Relaxed structures: amorphous SiO2/HfO2 with an oxide layer of 50% B and 50% C

Each slab has the added oxide between SiO2 below and HfO2 above. Learned potentials melted, quenched and relaxed it. DFT then relaxed only its middle, for up to 12 steps.

A slab (B4C4Hf24O110Si24), relaxed in r2SCAN:
166
Lattice="10.5 0 0 0 10.5 0 0 0 29" pbc="T T F"
O 8.038 7.598 5.015
O 9.515 9.741 5.037
O 1.297 8.131 5.1
O 1.614 5.299 5.217
O 1.598 0.231 5.265
O 8.597 4.931 5.4
O 2.584 2.646 5.514
O 6.602 9.758 5.494
Si 8.099 9.102 5.644
Si 0.568 9.525 5.598
Si 1.216 6.733 5.941
O 4.185 0.449 5.975
O 0.085 3.268 6.012
Si 1.607 3.85 6.022
Si 8.619 6.443 5.979
Si 2.69 1.112 6.097
O 10.165 6.702 6.38
Si 9.147 3.828 6.476
O 7.977 2.748 6.642
Si 5.559 10.349 6.633
O 0.426 9.484 7.224
O 2.138 6.81 7.276
O 8.351 9.051 7.256
O 6.371 1.012 7.38
O 7.773 6.522 7.351
O 2.039 4.202 7.541
O 2.243 1.185 7.667
O 9.152 0.88 7.842
Si 7.746 1.691 7.837
O 5.19 9.317 7.865
O 9.245 4.48 7.984
Si 9.56 9.828 8.012
Si 2.451 5.575 8.289
Si 8.066 5.465 8.532
O 4.051 5.562 8.534
O 6.657 4.666 8.611
Si 2.433 0.712 9.177
O 7.534 2.215 9.352
Si 5.262 4.892 9.381
Si 5.669 9.087 9.438
O 2.266 9.601 9.413
O 1.586 5.794 9.644
O 9.629 9.537 9.613
O 4.661 3.469 9.719
O 3.864 1.138 9.822
O 6.668 7.868 9.829
O 6.552 10.365 9.8
O 8.352 6.02 9.985
O 1.332 1.408 10.145
Si 7.074 1.194 10.523
O 4.462 8.858 10.496
O 5.694 5.693 10.742
Si 4.476 2.307 10.78
Si 7.042 6.603 10.784
Si 2.899 9.055 10.823
Si 1.425 6.266 11.193
Si 9.349 9.976 11.164
O 8.353 0.729 11.368
O 5.876 1.804 11.403
O 2.299 7.645 11.355
Si 1.386 0.88 11.695
O 10.419 6.64 11.654
O 2.642 10.309 11.886
O 3.605 2.885 11.998
O 8.834 8.734 12.017
O 0.15 10.423 11.976
O 8.01 3.489 12.069
O 1.934 4.97 12.053
O 7.686 6.596 12.276
Si 9.182 7.248 12.533
O 1.277 2.227 12.583
C 8.949 3.894 12.618
Si 2.287 3.526 12.69
O 9.876 4.331 13.167
O 5.24 10.3 13.611
O 9.596 7.192 14.087
O 2.41 3.725 14.293
C 4.336 9.986 14.268
O 5.67 3.809 14.459
O 3.879 6.636 14.67
O 3.441 9.643 14.929
O 3.967 2.128 15.096
B 2.731 2.689 15.12
B 5.181 2.772 15.173
B 9.219 6.496 15.227
O 7.623 9.452 15.236
O 9.4 0.441 15.342
O 7.925 6.046 15.316
C 8.5 10.197 15.296
O 8.723 3.206 15.45
C 4.204 7.02 15.702
Hf 7.136 4.328 15.758
O 1.779 2.151 15.955
O 5.973 2.364 16.23
O 10.115 6.27 16.221
O 4.562 7.424 16.745
B 1.802 1.341 17.063
Hf 9.395 2.448 17.088
O 5.748 4.848 17.299
O 0.508 1.095 17.534
O 7.937 1.213 17.66
O 2.219 4.674 17.72
O 2.814 0.848 17.804
O 7.826 3.771 17.839
Hf 0.599 5.863 17.883
O 1.584 7.59 18.013
O 7.324 7.66 18.069
Hf 6.029 2.656 18.211
O 10.251 3.932 18.226
Hf 5.881 6.366 18.486
O 5.707 0.769 18.91
O 4.317 2.899 19.172
O 9.545 6.152 19.315
O 4.167 9.129 19.3
O 9.471 9.759 19.341
O 4.104 6.127 19.375
Hf 3.82 0.536 19.509
Hf 7.781 0.608 19.543
Hf 0.498 0.714 19.543
Hf 2.902 4.28 19.466
Hf 2.762 7.75 19.533
Hf 8.731 4.196 19.603
Hf 8.517 7.939 19.557
O 9.482 2.005 19.675
O 1.804 2.276 20.043
O 7.093 2.608 20.048
O 7.051 5.729 19.981
O 1.658 5.874 20.086
O 1.72 9.618 20.086
O 7.072 9.306 20.16
O 3.03 0.669 21.696
O 8.28 0.668 21.701
O 3.028 4.169 21.698
O 8.28 4.168 21.702
O 3.03 7.669 21.695
O 8.282 7.667 21.701
O 0.501 0.668 21.889
O 5.752 0.669 21.893
O 0.5 4.169 21.893
O 5.75 4.167 21.892
O 0.501 7.669 21.892
O 5.754 7.667 21.892
Hf 1.616 2.42 22.18
Hf 6.868 2.419 22.185
Hf 1.615 5.92 22.179
Hf 6.867 5.917 22.183
Hf 1.617 9.419 22.177
Hf 6.868 9.418 22.182
Hf 4.28 0.667 23.282
Hf 9.533 0.667 23.284
Hf 4.279 4.166 23.283
Hf 9.53 4.168 23.287
Hf 4.28 7.667 23.28
Hf 9.531 7.668 23.285
O 0.178 2.417 23.706
O 2.985 2.42 23.655
O 5.427 2.417 23.71
O 8.236 2.42 23.66
O 0.177 5.919 23.707
O 2.984 5.923 23.654
O 5.425 5.916 23.705
O 8.235 5.92 23.659
O 0.179 9.418 23.705
O 2.986 9.421 23.652
O 5.427 9.417 23.705
O 8.236 9.421 23.658

A slab (B4C4Hf24O110Si24), relaxed in r2SCAN:
166
Lattice="10.5 0 0 0 10.5 0 0 0 30" pbc="T T F"
O 3.55 8.438 5.441
O 6.117 7.909 5.503
O 0.806 8.001 5.636
O 8.722 7.001 5.674
O 2.307 5.9 5.883
O 5.354 0.035 6.101
O 6.654 5.325 6.144
Si 2.321 7.546 6.064
Si 4.986 8.916 6.128
Si 7.18 6.887 6.234
O 6.625 2.439 6.505
Si 10.06 7.42 6.54
Si 6.469 0.862 7.025
O 7.717 10.283 6.969
O 0.992 3.598 7.076
Si 6.401 3.985 7.086
Si 1.484 5.181 7.131
O 0.138 6.085 7.301
O 9.618 8.591 7.592
O 4.889 4.062 7.656
O 7.299 7.582 7.719
O 2.421 7.739 7.678
O 4.834 8.659 7.734
Si 8.091 9.01 7.957
O 7.447 4.266 8.286
Si 1.266 2.675 8.411
O 2.571 5.163 8.357
O 0.709 1.144 8.524
Si 3.432 8.661 8.528
O 2.777 10.134 8.521
O 2.889 2.609 8.602
O 6.251 1.048 8.65
Si 3.678 4.028 8.723
O 7.776 9.51 9.45
Si 1.43 0.015 9.466
O 0.647 3.566 9.599
Si 7.524 4.978 9.7
O 3.808 8.037 9.929
O 0.748 9.093 9.949
Si 6.92 0.298 9.966
O 8.849 5.855 9.966
O 4.194 4.295 10.241
O 6.227 5.851 10.152
O 7.564 3.736 10.736
O 7.977 1.171 10.817
O 1.375 0.767 10.944
O 5.749 10.322 10.959
Si 0.691 3.702 11.193
Si 5.099 5.262 11.181
Si 0.687 8.332 11.421
Si 9.431 6.009 11.482
Si 3.493 7.75 11.472
O 0.319 5.202 11.635
O 1.942 7.338 11.559
O 9.987 2.793 11.708
O 9.793 7.565 11.663
O 2.113 3.321 11.838
O 4.331 6.459 11.918
O 3.919 1.291 12.084
Si 8.782 1.792 12.066
Si 7.378 4.086 12.315
O 3.837 9.103 12.275
Si 4.788 10.424 12.252
O 5.812 4.471 12.433
Si 0.751 0.437 12.456
O 8.355 5.384 12.559
O 0.913 9.356 12.649
O 9.655 0.621 12.758
Si 2.865 2.277 12.821
O 7.801 2.692 13.035
O 1.681 1.313 13.459
O 5.61 10.49 13.633
O 3.603 3.136 13.956
O 7.736 7.967 14.596
O 10.416 6.254 14.655
B 5.085 0.28 14.888
C 0.214 5.221 15.046
O 0.571 4.154 15.394
O 4.048 10.04 15.398
O 5.541 1.402 15.525
C 8.293 8.116 15.6
Hf 4.527 3.08 15.664
O 3.187 7.031 16.04
O 5.687 4.636 16.097
O 2.947 1.82 16.442
O 0.567 0.367 16.501
O 8.87 8.279 16.597
Hf 2.481 10.344 16.563
O 3.249 4.417 16.771
O 8.783 5.091 16.805
O 1.504 8.315 16.793
C 2.448 7.427 16.981
Hf 4.729 5.971 17.136
O 5.764 7.605 17.116
Hf 1.738 3.258 17.198
B 0.089 0.685 17.739
C 8.284 5.043 17.903
O 0.163 2.038 18.067
O 2.627 7.03 18.191
O 7.804 3.951 18.463
O 0.82 4.526 18.53
O 2.508 10.01 18.523
O 8.171 6.189 18.663
O 10.227 10.226 18.666
O 7.377 9.815 18.786
O 2.538 2.757 18.921
Hf 6.345 8.136 18.953
O 5.46 5.972 19.128
Hf 0.891 8.456 19.111
B 1.061 5.274 19.654
O 0.467 6.495 19.73
O 4.748 8.755 19.826
O 5.313 3.729 19.872
B 5.884 4.963 19.916
Hf 0.525 2.812 20.011
Hf 8.56 10.229 20.23
O 9.425 1.669 20.269
Hf 7.902 3.062 20.344
O 9.692 8.44 20.267
Hf 3.411 9.989 20.369
O 4.479 1.129 20.5
Hf 3.656 2.803 20.515
O 9.541 4.349 20.518
Hf 8.935 6.517 20.514
O 1.718 4.613 20.702
O 6.976 5.019 20.812
O 7.315 7.965 20.766
O 1.862 8.649 20.764
O 7.12 1.272 20.872
O 1.779 1.472 20.9
O 8.303 3.049 22.488
O 3.054 3.052 22.49
O 3.055 6.541 22.489
O 8.304 6.546 22.488
O 3.058 10.041 22.484
O 8.31 10.043 22.488
O 0.524 3.044 22.679
O 5.775 3.046 22.683
O 0.526 6.543 22.68
O 5.776 6.544 22.685
O 0.53 10.044 22.687
O 5.781 10.043 22.677
Hf 1.641 1.296 22.969
Hf 6.893 1.296 22.965
Hf 1.645 4.795 22.971
Hf 6.894 4.795 22.971
Hf 1.645 8.293 22.966
Hf 6.896 8.293 22.97
Hf 4.307 3.044 24.075
Hf 9.556 3.045 24.073
Hf 4.307 6.542 24.076
Hf 9.558 6.543 24.074
Hf 4.309 10.042 24.068
Hf 9.557 10.043 24.076
O 3.01 1.297 24.44
O 8.258 1.298 24.441
O 3.011 4.801 24.449
O 8.262 4.801 24.446
O 3.014 8.295 24.439
O 8.264 8.296 24.446
O 0.201 1.296 24.498
O 5.451 1.291 24.49
O 0.205 4.792 24.497
O 5.455 4.791 24.5
O 0.206 8.292 24.496
O 5.456 8.296 24.497

A slab (B4C4Hf24O110Si24), relaxed in r2SCAN:
166
Lattice="10.5 0 0 0 10.5 0 0 0 30" pbc="T T F"
O 10.174 3.996 5.462
O 0.719 6.55 5.53
O 10.313 9.225 5.622
O 7.575 3.194 5.764
O 2.319 4.42 5.84
O 6.128 1.006 5.94
O 9.475 1.37 5.853
O 4.923 3.544 6.114
Si 0.816 5 6.094
Si 9.132 2.937 6.17
Si 0.765 8.012 6.233
O 2.261 8.677 6.293
Si 6.217 2.586 6.441
O 4.152 6.164 6.382
Si 10.264 0.127 6.507
O 5.412 8.695 6.516
Si 3.755 4.588 6.613
O 3.888 0.28 6.693
O 1.303 0.606 6.723
Si 5.433 10.312 6.834
Si 2.505 10.096 7.096
Si 4.936 7.294 7.259
O 0.504 5.069 7.692
O 6.242 6.45 7.706
O 9.269 3.171 7.774
O 0.287 7.834 7.778
O 9.679 10.195 7.97
O 6.409 2.52 8.066
O 8.171 8.088 8.127
O 3.454 4.271 8.177
O 6.099 10.469 8.317
Si 9.619 8.668 8.527
Si 9.75 4.507 8.559
O 4.032 7.667 8.563
O 8.523 5.543 8.686
Si 7.463 6.754 8.699
O 2.544 9.824 8.688
Si 6.594 1.3 9.127
Si 3.303 8.707 9.562
Si 3.519 4.156 9.749
O 8.09 1.158 9.761
O 1.712 2.575 9.873
O 10.155 4.162 10.077
O 9.825 8.412 10.095
O 6.867 7.03 10.177
O 3.028 2.63 10.303
O 5.648 1.576 10.414
O 4.977 4.38 10.432
O 2.521 5.232 10.438
O 2.211 8.01 10.526
O 4.415 9.385 10.518
Si 0.541 3.15 10.967
Si 8.672 1.117 11.293
O 10.082 1.916 11.417
Si 9.509 8.639 11.661
Si 6.876 7.086 11.79
O 8.869 10.098 11.788
Si 5.904 1.608 12.022
Si 5.197 4.51 12.061
Si 2.304 5.146 12.056
Si 1.919 8.055 12.121
Si 4.656 9.314 12.115
O 1.235 3.919 12.215
O 8.405 7.544 12.204
O 7.509 1.656 12.282
O 6.371 5.616 12.322
O 5.822 8.196 12.368
O 0.445 8.668 12.431
O 5.152 0.282 12.633
O 5.41 3.017 12.646
O 3.771 4.947 12.72
O 1.772 6.533 12.663
O 3.205 8.855 12.771
O 7.495 9.72 14.654
O 9.97 2.301 14.837
C 7.476 8.602 14.933
O 7.475 7.452 15.154
O 2.042 4.197 15.301
O 2.486 0.811 15.644
C 2.773 4.996 15.714
C 3.178 10.381 15.71
O 3.879 9.445 15.753
C 9.991 1.745 15.852
O 3.566 5.792 16.056
O 7.284 4.774 16.187
O 10.022 1.146 16.856
B 6.414 4.071 16.94
O 6.186 2.715 16.978
O 1.951 7.774 17.173
O 5.664 7.801 17.195
O 9.077 7.674 17.396
Hf 7.311 6.414 17.457
O 0.567 5.347 17.738
O 7.822 9.674 17.701
O 5.72 4.939 17.81
Hf 3.742 7.444 17.803
B 8.969 8.993 17.855
O 5.619 0.63 18.007
B 5.976 1.908 18.101
Hf 0.437 7.258 18.359
O 10.076 9.451 18.537
O 8.448 5.358 18.748
Hf 6.102 9.315 18.703
O 4.034 9.05 18.962
O 0.873 2.449 19.066
O 8.921 2.61 19.06
O 3.591 2.871 19.134
O 3.569 5.96 19.093
Hf 10.356 4.322 19.262
O 6.791 7.223 19.328
Hf 10.131 0.91 19.404
O 6.174 2.508 19.355
Hf 4.864 4.275 19.598
O 1.617 7.978 19.91
O 1.292 0.415 20.41
Hf 2.349 2.378 20.527
Hf 7.758 2.789 20.648
Hf 7.93 6.11 20.586
O 6.83 9.722 20.553
O 1.369 4.263 20.683
O 6.573 4.572 20.736
Hf 2.296 6.117 20.745
Hf 2.844 9.5 20.655
O 8.999 1.026 21.086
O 9.076 4.324 21.125
O 3.711 0.816 21.159
O 3.795 4.541 21.238
O 8.518 8.101 21.219
O 3.701 7.78 21.286
B 7.681 9.182 21.416
O 2.55 2.617 22.801
O 7.801 2.619 22.806
O 2.542 6.102 22.804
O 7.792 6.103 22.806
O 2.549 9.606 22.803
O 7.801 9.606 22.804
O 5.076 2.612 22.998
O 10.325 2.608 22.996
O 5.068 6.111 23.005
O 10.318 6.105 23
O 5.071 9.607 23
O 10.325 9.603 22.992
Hf 3.96 0.861 23.288
Hf 9.211 0.855 23.286
Hf 3.954 4.359 23.291
Hf 9.201 4.355 23.292
Hf 3.955 7.858 23.291
Hf 9.206 7.854 23.288
Hf 1.292 2.608 24.384
Hf 6.543 2.611 24.388
Hf 1.287 6.103 24.388
Hf 6.538 6.108 24.392
Hf 1.291 9.603 24.384
Hf 6.541 9.608 24.386
O 0.144 0.853 24.811
O 2.583 0.86 24.752
O 5.394 0.859 24.814
O 7.834 0.86 24.753
O 0.137 4.355 24.818
O 2.579 4.357 24.762
O 5.387 4.359 24.82
O 7.828 4.359 24.767
O 0.14 7.856 24.816
O 2.579 7.856 24.759
O 5.39 7.863 24.821
O 7.831 7.856 24.757

A slab (B4C4Hf24O110Si24), relaxed in r2SCAN:
166
Lattice="10.5 0 0 0 10.5 0 0 0 30" pbc="T T F"
O 3.506 0.895 5.437
O 6.03 0.002 5.564
O 0.724 1.404 5.588
O 8.492 1.073 5.665
O 3.828 8.836 5.876
Si 4.524 10.298 6.1
Si 2.151 1.126 6.32
Si 9.848 1.529 6.445
O 1.508 7.546 6.438
Si 7.138 0.727 6.51
O 4.62 3.964 6.549
O 7.426 4.479 6.494
O 1.972 4.996 6.646
O 9.909 5.659 6.728
O 9.697 3.078 6.851
Si 2.565 8.672 6.92
O 1.912 10.171 7.042
O 6.497 2.115 7.081
Si 0.924 6.165 7.112
O 2.488 2.455 7.216
Si 6.124 3.7 7.152
Si 3.104 3.962 7.217
Si 8.919 4.444 7.199
O 4.598 0.019 7.738
O 7.571 10.186 7.694
O 9.974 0.565 7.758
O 3.237 8.404 8.395
Si 8.942 10.105 8.576
O 6.092 4.233 8.696
O 3.309 4.565 8.682
O 0.801 6.593 8.681
O 8.658 4.427 8.818
O 9.435 8.549 8.81
Si 4.135 9.627 9.023
Si 7.329 4.33 9.738
Si 10.463 7.579 9.652
O 5.473 9.076 9.741
O 8.69 0.256 10.032
O 3.335 10.488 10.171
Si 3.344 4.7 10.26
O 0.897 8.627 10.456
O 7.174 5.685 10.614
O 7.298 3.063 10.744
O 9.835 6.604 10.802
O 2.371 3.509 10.873
O 4.828 4.78 10.909
O 2.6 5.83 11.232
Si 5.784 8.844 11.317
Si 5.874 5.828 11.58
O 5.351 7.333 11.644
O 7.349 9.119 11.605
Si 8.43 10.339 11.577
Si 3.374 10.497 11.818
Si 0.706 9.001 12.026
Si 2.072 4.529 12.147
O 4.803 9.8 12.192
O 9.854 9.896 12.217
Si 7.14 2.566 12.29
O 7.751 1.073 12.371
Si 10.199 6.305 12.367
O 2.08 9.731 12.439
O 3.345 1.428 12.545
O 0.598 4.945 12.634
O 5.593 2.649 12.8
O 0.505 7.626 12.889
O 6.272 5.428 13.093
O 8.044 3.526 13.231
O 8.846 6.066 13.188
O 3.092 3.932 13.271
Si 4.068 2.603 13.386
Si 7.726 5.04 13.726
O 6.763 8.548 14.396
O 3.858 8.422 14.694
O 3.267 6.176 14.847
C 3.576 7.295 14.772
O 4.091 2.318 14.97
C 6.362 9.451 15.004
O 7.63 5.092 15.32
O 5.965 10.348 15.634
O 9.035 10.427 15.642
O 0.173 5.455 15.66
O 1.541 10.417 16.049
C 0.867 4.645 16.095
B 4.297 2.572 16.293
C 1.742 9.344 16.414
O 1.595 3.815 16.504
B 8.87 9.442 16.648
B 8.849 0.813 16.713
O 5.363 3.361 16.749
O 8.936 8.145 16.744
O 1.952 8.246 16.768
O 8.924 2.109 16.94
Hf 6.579 5.122 16.927
O 5.49 6.73 16.982
O 3.564 2.009 17.302
O 8.603 10.353 17.753
O 7.737 6.056 18.29
O 6.991 3.795 18.607
O 0.239 6.445 18.637
Hf 1.879 2.791 18.653
O 10.498 3.6 18.695
O 3.452 6.661 18.725
Hf 5.21 7.734 18.672
O 0.194 8.977 18.677
O 3.59 3.966 18.769
Hf 9.005 7.659 18.789
O 3.739 9.244 18.816
Hf 8.643 2.498 18.946
Hf 5.154 2.562 18.865
O 7.072 8.598 18.865
O 6.81 1.34 19.07
O 1.268 1.08 19.197
Hf 1.808 7.739 19.151
O 4.214 0.987 19.708
B 4.31 10.142 19.727
O 5.507 6.36 20.15
Hf 7.321 10.192 20.111
O 9.039 1.025 20.21
Hf 0.103 5.102 20.184
Hf 7.222 5.19 20.192
Hf 3.621 5.263 20.243
Hf 0.207 10.268 20.197
O 1.84 3.711 20.543
O 8.902 6.318 20.467
O 5.335 9.478 20.477
O 5.361 3.75 20.607
O 8.782 3.77 20.602
O 1.817 6.262 20.579
O 8.944 8.989 20.579
O 1.747 8.988 20.703
O 0.121 4.934 22.298
O 3.606 4.935 22.298
O 7.111 4.934 22.294
O 0.12 10.186 22.302
O 3.615 10.184 22.306
O 7.119 10.185 22.307
O 0.12 2.408 22.5
O 3.618 2.408 22.498
O 7.122 2.409 22.495
O 0.114 7.66 22.493
O 3.614 7.659 22.499
O 7.115 7.658 22.49
Hf 1.868 3.526 22.786
Hf 5.368 3.524 22.78
Hf 8.871 3.523 22.782
Hf 1.864 8.776 22.786
Hf 5.365 8.776 22.79
Hf 8.866 8.776 22.786
Hf 0.12 0.937 23.89
Hf 3.619 0.939 23.889
Hf 7.121 0.941 23.889
Hf 0.114 6.19 23.883
Hf 3.611 6.186 23.883
Hf 7.113 6.189 23.878
O 5.361 4.895 24.249
O 8.865 4.898 24.25
O 1.871 2.088 24.316
O 5.372 2.088 24.309
O 8.869 2.089 24.316
O 1.865 4.896 24.26
O 1.86 7.338 24.313
O 5.366 7.336 24.311
O 8.861 7.338 24.31
O 1.867 10.145 24.261
O 5.368 10.146 24.262
O 8.873 10.146 24.259

A slab (B4C4Hf24O110Si24), relaxed in r2SCAN:
166
Lattice="10.5 0 0 0 10.5 0 0 0 29" pbc="T T F"
O 4.682 3.587 5.033
O 3.889 1.062 5.117
O 7.399 4.626 5.145
O 5.248 6.187 5.11
O 4.439 8.883 5.207
O 0.279 1.008 5.549
O 2.062 2.992 5.47
Si 5.783 4.693 5.528
O 9.86 3.636 5.721
Si 3.622 2.554 5.756
O 8.658 9.953 5.806
O 9.553 6.292 5.879
Si 5.192 7.603 5.905
Si 4.602 10.347 5.914
Si 0.587 2.57 6.041
Si 8.778 4.847 6.045
O 6.201 0.14 6.082
O 6.732 8.081 6.182
O 0.325 8.695 6.316
Si 10.162 10.208 6.347
Si 7.301 9.563 6.584
Si 10.303 7.266 6.97
O 5.727 4.439 7.121
O 4.367 7.405 7.275
O 3.867 2.398 7.375
O 4.069 10.345 7.459
O 8.222 4.952 7.592
O 1.017 6.368 7.586
O 0.714 2.523 7.657
O 10.142 0.188 7.901
O 9.318 7.638 8.214
O 7.586 9.566 8.187
Si 6.739 4.906 8.278
Si 4.22 1.172 8.401
Si 10.347 1.604 8.668
Si 4.479 6.776 8.749
O 8.928 2.332 8.887
O 3.221 5.733 8.919
O 5.942 6.146 8.941
Si 1.622 5.999 9.036
O 5.713 1.155 9.108
Si 8.483 8.647 9.203
O 6.828 3.829 9.462
O 3.214 1.033 9.642
O 0.9 4.721 9.747
O 4.129 7.977 9.761
O 1.243 7.286 9.97
O 0.608 1.471 10.059
Si 8.11 3.074 10.071
O 7.461 7.747 10.079
O 9.269 9.527 10.404
Si 6.235 0.951 10.661
O 9.017 4.2 10.802
O 7.527 1.867 10.986
Si 0.065 4.553 11.146
O 6.566 9.925 11.089
Si 3.536 0.781 11.222
Si 3.882 8.171 11.351
Si 6.738 8.334 11.41
O 4.98 1.405 11.584
Si 0.894 1.777 11.618
Si 1.157 7.245 11.594
O 3.491 9.712 11.571
O 4.108 4.573 11.738
O 5.325 7.745 11.936
O 2.413 1.551 12.034
O 0.556 3.286 12.008
O 0.324 5.91 11.999
Si 9.807 9.698 11.954
O 2.719 7.279 12.053
C 5.162 4.382 12.185
O 0.412 8.546 12.167
O 10.466 0.652 12.338
O 6.221 4.19 12.612
O 7.74 7.902 12.585
O 8.885 9.742 13.344
B 8.114 8.605 13.71
O 8.875 2.211 14.285
O 1.728 4.162 14.718
O 1.641 0.986 14.753
C 2.834 4.506 14.778
O 3.94 4.881 14.813
Hf 10.236 0.619 14.948
O 7.823 8.212 14.941
C 8.345 3.132 14.968
O 9.102 4.207 15.221
O 4.474 8.098 15.151
O 7.145 3.154 15.345
O 3.828 1.844 15.379
C 3.385 7.752 15.363
O 2.299 7.389 15.546
B 2.744 0.995 15.591
O 10.261 9.281 15.742
O 6.569 0.481 16.146
Hf 5.533 2.177 16.338
O 9.889 6.18 16.303
B 9.22 4.96 16.395
O 9.975 1.454 16.595
Hf 8.996 8.121 16.57
O 2.776 0.16 16.677
O 5.175 3.724 17.552
O 8.846 4.566 17.625
O 8.472 9.78 17.794
O 1.318 4.321 17.878
O 6.88 7.833 17.864
Hf 6.347 10.097 17.871
O 5.034 1.083 18.062
O 4.711 8.634 18.14
B 5.593 7.536 18.223
Hf 0.402 5.986 18.34
Hf 9.685 0.995 18.497
O 9.48 7.454 18.512
Hf 3.095 0.695 18.564
O 7.845 1.952 18.576
O 1.244 1.382 18.651
O 1.901 7.262 18.696
O 4.994 6.49 18.867
O 3.35 2.551 19.439
Hf 8.369 3.661 19.411
Hf 4.728 4.169 19.379
Hf 1.408 3.266 19.527
Hf 8.441 8.72 19.644
Hf 3.45 7.748 19.668
O 9.988 2.515 19.802
O 3.124 9.744 19.917
O 6.78 9.855 19.895
O 6.633 4.549 20.005
O 10.204 5.006 19.954
O 3.043 5.089 20.035
O 9.871 10.024 19.965
O 4.841 3.495 21.65
O 1.352 8.746 21.647
O 8.347 8.747 21.647
O 1.342 3.495 21.65
O 8.336 3.497 21.653
O 4.853 8.745 21.651
O 1.345 0.775 21.84
O 4.846 0.773 21.847
O 8.345 0.777 21.844
O 1.346 6.024 21.844
O 4.848 6.025 21.846
O 8.347 6.025 21.845
Hf 3.096 4.911 22.131
Hf 6.595 4.91 22.134
Hf 10.095 4.911 22.133
Hf 3.095 10.161 22.13
Hf 6.596 10.161 22.133
Hf 10.095 10.162 22.126
Hf 1.342 2.246 23.233
Hf 4.842 2.249 23.236
Hf 8.342 2.247 23.237
Hf 1.349 7.499 23.232
Hf 4.85 7.498 23.237
Hf 8.349 7.498 23.234
O 3.091 3.546 23.608
O 6.585 3.543 23.611
O 10.088 3.543 23.607
O 3.1 8.797 23.608
O 6.601 8.794 23.609
O 10.098 8.794 23.599
O 3.09 1.103 23.656
O 6.594 1.1 23.661
O 10.094 1.1 23.657
O 3.097 6.354 23.656
O 6.6 6.351 23.662
O 10.099 6.352 23.66

A slab (B4C4Hf24O110Si24), relaxed in r2SCAN:
166
Lattice="10.5 0 0 0 10.5 0 0 0 29" pbc="T T F"
O 6.951 3.549 5.034
O 6.337 0.711 5.104
O 4.456 2.57 5.405
O 8.089 6.135 5.36
O 9.718 8.455 5.417
Si 6.037 2.273 5.546
O 7.079 8.586 5.586
O 1.895 8.942 5.568
O 0.237 0.528 5.711
O 2.039 2.406 6.041
Si 7.242 4.876 6.007
Si 8.378 7.651 5.952
Si 0.393 9.435 6.01
Si 6.135 9.835 6.026
O 3.613 6.975 6.096
O 4.548 9.423 6.076
O 5.799 5.492 6.4
Si 3.227 8.515 6.423
O 9.952 2.892 6.532
Si 0.662 1.818 6.617
Si 3.451 2.865 6.66
O 3.433 4.455 6.943
Si 4.321 5.8 6.966
O 6.229 2.314 7.143
O 8.01 4.345 7.351
O 8.595 7.397 7.539
O 6.647 10.227 7.523
O 0.296 9.447 7.623
Si 8.977 3.139 7.815
O 2.76 8.645 7.997
Si 6.831 1.205 8.144
O 3.767 2.085 8.078
O 0.946 1.65 8.228
O 8.358 1.677 8.246
O 4.397 6.359 8.463
Si 1.286 8.733 8.685
O 0.512 7.299 8.861
Si 9.358 7.275 8.976
O 9.85 3.511 9.122
O 6.012 1.352 9.492
Si 4.406 1.618 9.564
Si 0.409 2.367 9.558
O 9.03 5.906 9.785
Si 3.735 6.371 9.923
O 2.309 5.594 10.045
O 8.861 8.461 10.003
O 1.311 9.629 10.04
O 3.871 0.162 10.133
O 1.65 3.053 10.3
O 3.486 7.898 10.364
O 10.227 1.241 10.483
O 4.363 2.816 10.663
O 4.77 5.493 10.801
Si 4.073 9.275 11.02
Si 1.763 4.466 11.082
Si 0.572 0.05 11.165
Si 9.378 5.581 11.347
O 5.618 8.898 11.318
Si 4.458 4.126 11.618
O 0.274 4.798 11.607
Si 9.053 8.474 11.634
O 8.123 4.8 12.001
O 10.123 9.594 12.025
O 9.58 7.013 12.092
O 2.93 4.279 12.213
O 1.48 0.753 12.306
O 7.801 8.864 12.538
O 3.391 9.388 12.465
O 7.712 1.501 12.73
O 5.658 4.088 12.71
O 6.365 6.675 12.736
Si 6.299 8.31 12.672
Si 6.88 5.157 13.001
C 8.626 1.663 13.429
O 4.17 1.215 13.84
Hf 2.287 10.312 13.767
O 5.602 8.866 14.017
O 9.543 1.824 14.126
O 1.497 6.2 14.281
O 1.188 8.707 14.268
C 5.063 1.708 14.422
O 7.443 4.902 14.507
B 1.142 7.522 14.756
O 5.94 2.198 14.977
O 4.733 5.808 15.171
O 2.004 0.728 15.517
C 1.123 5.801 15.495
B 7.536 5.713 15.626
O 7.226 7.026 15.559
Hf 5.427 7.862 15.699
O 1.177 4.713 16.014
O 0.681 6.972 16.029
O 3.42 8.012 16.195
C 4.53 5.282 16.287
O 3.813 4.254 16.47
O 7.894 5.196 16.849
O 7.516 0.724 17.083
O 5.882 8.926 17.242
Hf 1.385 0.813 17.314
O 5.066 5.919 17.336
O 9.841 0.071 17.383
O 0.56 2.692 17.615
B 8.506 10.492 17.683
B 7.219 1.824 17.866
O 5.966 2.357 17.86
Hf 2.324 3.85 17.88
O 1.382 9.361 17.889
O 2.965 1.957 17.975
Hf 2.748 7.941 17.992
O 2.13 5.981 18.196
O 8.251 2.258 18.665
Hf 7.855 5.875 18.68
O 9.441 7.231 18.751
O 8.256 9.657 18.758
O 4.087 10.39 18.892
Hf 5.758 9.283 19.134
Hf 4.68 1.818 19.212
Hf 10.26 9.316 19.189
Hf 10.016 2.648 19.32
O 3.859 3.967 19.289
O 9.315 4.654 19.275
O 4.173 7.668 19.317
Hf 4.817 5.699 19.424
Hf 0.394 5.984 19.357
O 0.562 0.733 19.638
O 1.201 4.054 19.733
O 6.521 4.647 19.664
O 6.641 7.35 19.68
O 1.199 7.792 19.829
O 6.298 0.65 19.858
O 5.198 2.408 21.414
O 10.45 2.407 21.407
O 5.199 5.907 21.414
O 10.45 5.908 21.408
O 5.2 9.406 21.413
O 10.45 9.407 21.409
O 2.477 2.402 21.609
O 7.725 2.402 21.609
O 2.477 5.903 21.607
O 7.726 5.903 21.608
O 2.478 9.403 21.605
O 7.727 9.402 21.609
Hf 1.365 0.652 21.893
Hf 6.614 0.651 21.898
Hf 1.365 4.152 21.892
Hf 6.613 4.153 21.898
Hf 1.364 7.652 21.891
Hf 6.613 7.652 21.898
Hf 3.95 2.401 22.998
Hf 9.202 2.402 22.993
Hf 3.949 5.902 22.998
Hf 9.201 5.902 22.994
Hf 3.949 9.401 22.997
Hf 9.202 9.4 22.995
O 2.805 0.652 23.42
O 5.245 0.654 23.37
O 8.057 0.652 23.421
O 10.497 0.656 23.365
O 2.804 4.153 23.42
O 5.245 4.154 23.372
O 8.057 4.153 23.42
O 10.497 4.154 23.364
O 2.804 7.652 23.419
O 5.245 7.655 23.372
O 8.056 7.651 23.422
O 10.498 7.655 23.366
